Relaxed point defects in InSiAs (Imm2)

Each is one defect in a periodic cell, named by the atoms that it adds and removes. Nearby atoms may have rearranged, and its site needn't be the most stable one. Unless it was free, the lattice is the bulk crystal's, which may come from another functional.

One interstitial Li atom (As16In16LiSi16, charge -1), relaxed in r2SCAN+rVV10:
49
Lattice="8.1587 0 -5.9422 -8.1587 0 -5.9422 0 12.4255 0" pbc="T T T"
As -0.007 4.274 -10.562
As 0.009 8.151 -10.562
Si 0.001 0 -10.299
Si -2.078 0.005 -9.087
Si 2.08 12.418 -9.089
In -2.049 4.25 -8.909
In 2.019 4.25 -8.902
In -2.019 8.172 -8.903
In 2.05 8.172 -8.91
As -1.999 1.927 -7.609
As 2.008 1.921 -7.614
As -2.007 10.501 -7.614
As 1.999 10.497 -7.61
Li 0.004 12.421 -7.506
Si -6.103 6.21 -7.205
Si -2.052 6.209 -7.233
Si 2.052 6.214 -7.232
Si 6.103 6.214 -7.206
In -4.052 1.965 -5.952
In 4.071 1.97 -5.956
Si 0 6.212 -5.999
In -4.071 10.455 -5.957
In 4.052 10.461 -5.953
In -8.149 1.994 -5.945
Si -4.075 6.211 -5.943
Si 4.076 6.215 -5.943
In 8.149 10.431 -5.943
In 0.017 2.118 -5.784
In -0.016 10.307 -5.783
As -4.094 4.25 -4.618
As 4.069 4.255 -4.62
As -4.069 8.17 -4.62
As 4.094 8.176 -4.619
As -0.014 4.362 -4.535
As 0.015 8.063 -4.535
Si 0.001 0 -4.326
Si 4.039 0.004 -4.332
Si -4.036 12.421 -4.334
Si -2.026 0 -3.071
Si 2.027 12.424 -3.07
In -2.101 4.261 -2.928
In 2.067 4.256 -2.929
In -2.066 8.168 -2.929
In 2.102 8.163 -2.928
As -2.038 1.934 -1.671
As 2.047 1.931 -1.669
As -2.047 10.494 -1.669
As 2.037 10.49 -1.671
Si 0 6.213 -0.028

One interstitial Li atom (As32In32LiSi32, charge +1), relaxed in r2SCAN+rVV10:
97
Lattice="8.1587 0 -11.8843 8.1587 0 11.8843 8.1587 -12.4255 0" pbc="T T T"
Si 16.311 -12.416 -10.207
In 14.281 -8.18 -8.919
In 10.127 -4.314 -8.922
As 14.278 -10.475 -7.599
As 10.158 -1.947 -7.585
Si 10.193 -6.236 -7.22
Si 14.284 -6.236 -7.22
Si 12.238 -6.213 -5.975
In 12.238 -10.467 -5.948
In 16.316 -10.459 -5.946
In 8.102 -1.965 -5.901
In 12.238 -1.954 -5.9
As 12.238 -8.164 -4.636
As 16.327 -8.162 -4.623
As 8.162 -4.273 -4.622
As 12.238 -4.268 -4.626
Si 12.238 -12.422 -4.265
Si 16.324 -12.408 -4.259
Si 20.397 -12.404 -4.253
Si 14.279 -12.417 -3.012
Si 18.358 -12.418 -2.995
In 10.198 -8.159 -2.985
In 14.279 -8.159 -2.985
In 18.366 -8.164 -2.968
In 6.113 -4.262 -2.978
In 10.2 -4.255 -2.966
In 14.276 -4.255 -2.966
As 10.179 -10.466 -1.673
As 14.297 -10.466 -1.672
As 18.361 -10.467 -1.656
As 6.141 -1.946 -1.676
As 10.202 -1.946 -1.662
As 14.273 -1.946 -1.661
Si 6.12 -6.205 -1.285
Si 10.202 -6.215 -1.292
Si 14.274 -6.215 -1.292
Si 18.357 -6.205 -1.284
In 12.238 -10.407 -0.066
In 4.08 -1.924 -0.076
In 8.152 -10.46 -0.003
In 16.324 -10.46 -0.003
In 20.396 -10.466 0
Si 8.164 -6.217 -0.038
Si 12.238 -6.208 -0.033
Si 16.313 -6.217 -0.038
In 8.166 -1.942 -0.006
In 12.237 -1.947 -0.001
In 16.309 -1.942 -0.006
As 8.159 -8.16 1.311
As 12.238 -8.156 1.315
As 16.317 -8.16 1.311
As 20.397 -8.159 1.318
As 8.188 -4.257 1.29
As 12.239 -4.256 1.306
As 16.289 -4.257 1.291
As 4.081 -4.248 1.32
Si 12.238 -12.355 1.641
Si 16.324 -12.416 1.677
Si 20.396 -12.42 1.686
Si 10.186 -12.399 2.938
Si 14.291 -12.399 2.938
Si 18.357 -12.421 2.943
Si 22.436 -12.421 2.943
Li 4.076 -2.169 2.895
In 10.195 -8.163 2.965
In 14.281 -8.163 2.965
In 18.354 -8.18 2.965
In 6.192 -4.314 2.962
In 10.211 -4.263 2.97
In 14.266 -4.263 2.97
As 10.2 -10.462 4.287
As 14.276 -10.462 4.287
As 18.356 -10.474 4.286
As 10.2 -1.954 4.274
As 14.275 -1.954 4.274
As 6.158 -1.947 4.298
Si 10.201 -6.214 4.654
Si 14.275 -6.214 4.654
In 12.238 -10.457 5.942
In 16.318 -10.459 5.938
Si 8.167 -6.219 5.915
Si 12.238 -6.211 5.912
Si 16.31 -6.219 5.915
In 12.237 -1.953 5.937
In 8.214 -1.965 5.982
As 12.238 -4.257 7.249
As 12.238 -8.158 7.255
As 16.308 -8.162 7.26
As 8.155 -4.272 7.263
Si 16.311 -12.408 7.625
Si 14.277 -12.418 8.889
Si 18.356 -12.417 8.873
In 14.269 -8.163 8.916
In 10.204 -4.261 8.906
As 14.274 -10.466 10.228
As 10.176 -1.946 10.208
Si 12.238 -6.218 11.854
